Relaxed surfaces of Bi2ZnO4BrCdCl (Pm)

Miller indices refer to the conventional cell with roughly a = 6.2 Å, b = 4.1 Å, c = 7.4 Å, beta = 97.5°. A slab's termination, or an adsorbate's site, needn't be the most stable one. Unless it was free, the lattice is the bulk crystal's, which may come from another functional.

A (100) slab (6 Bi, 3 Br, 3 Cd, 3 Cl, 12 O and 3 Zn atoms), relaxed in r2SCAN+rVV10 with the first 12 atoms held:
30
Lattice="4.0966 0 0 0 7.4404 0 0 0 32.8108" pbc="T T F"
Br 0 6.577 13.3
Cl 2.048 2.052 13.441
Bi 0 3.595 15.186
Zn 0 7.312 15.687
O 2.048 3.769 16.143
O 0 1.789 16.316
O 2.048 7.166 16.259
O 0 5.375 16.608
Cd 2.048 1.693 17.306
Bi 2.048 5.479 17.534
Br 0 7.43 19.369
Cl 2.048 2.905 19.511
Br 0 5.788 7.366
Bi 0 2.934 9.025
Zn 0 6.596 9.568
O 2.048 3.037 9.927
O 0 1.089 10.175
O 2.048 6.422 10.271
O 0 4.524 10.53
Cd 2.048 0.994 11.16
Bi 2.048 4.693 11.441
Bi 0 4.431 21.212
Zn 0 0.65 21.764
O 2.048 4.645 22.168
O 0 2.596 22.278
O 2.048 0.508 22.395
O 0 6.181 22.744
Cd 2.048 2.53 23.285
Bi 2.048 6.214 23.648
Cl 2.048 3.617 25.424

A (110) slab (8 Bi, 4 Br, 4 Cd, 4 Cl, 16 O and 4 Zn atoms), relaxed in r2SCAN+rVV10 with the first 20 atoms held:
40
Lattice="7.4404 0 0 0.8534 7.3228 0 0 0 26.6048" pbc="T T F"
O 4.525 1.344 10.626
O 1.128 1.247 10.69
Br 1.717 4.846 10.733
Cd 6.601 0.38 11.276
Bi 2.815 0.19 11.404
Bi 4.699 3.282 11.788
Zn 0.982 2.867 12.068
O 6.505 2.346 12.42
Cl 6.242 5.874 12.51
O 2.919 2.104 12.584
O 4.525 3.635 14.021
O 1.128 3.539 14.086
Br 1.717 7.138 14.128
Cd 6.601 2.671 14.672
Bi 2.815 2.482 14.799
Bi 4.699 5.574 15.184
Zn 0.982 5.159 15.464
O 6.505 4.638 15.816
Cl 5.389 0.843 15.906
O 2.919 4.396 15.979
O 5.443 6.378 7.213
Br 1.558 2.64 7.324
O 1.937 6.418 7.444
Bi 3.678 5.369 7.921
Cd 7.47 5.487 7.896
Bi 4.673 0.95 8.347
Zn 0.936 0.704 8.671
O 6.479 0.131 9.036
Cl 6.121 3.73 9.131
O 3.862 7.059 9.227
O 1.094 5.745 17.435
O 4.548 5.981 17.402
Br 0.82 2.18 17.589
Cd 6.578 4.883 18.072
Bi 2.847 4.869 18.259
Zn 0.126 0.046 18.619
Bi 3.918 0.477 18.556
O 6.58 6.929 19.133
O 2.855 6.827 19.249
Cl 5.342 3.287 19.489
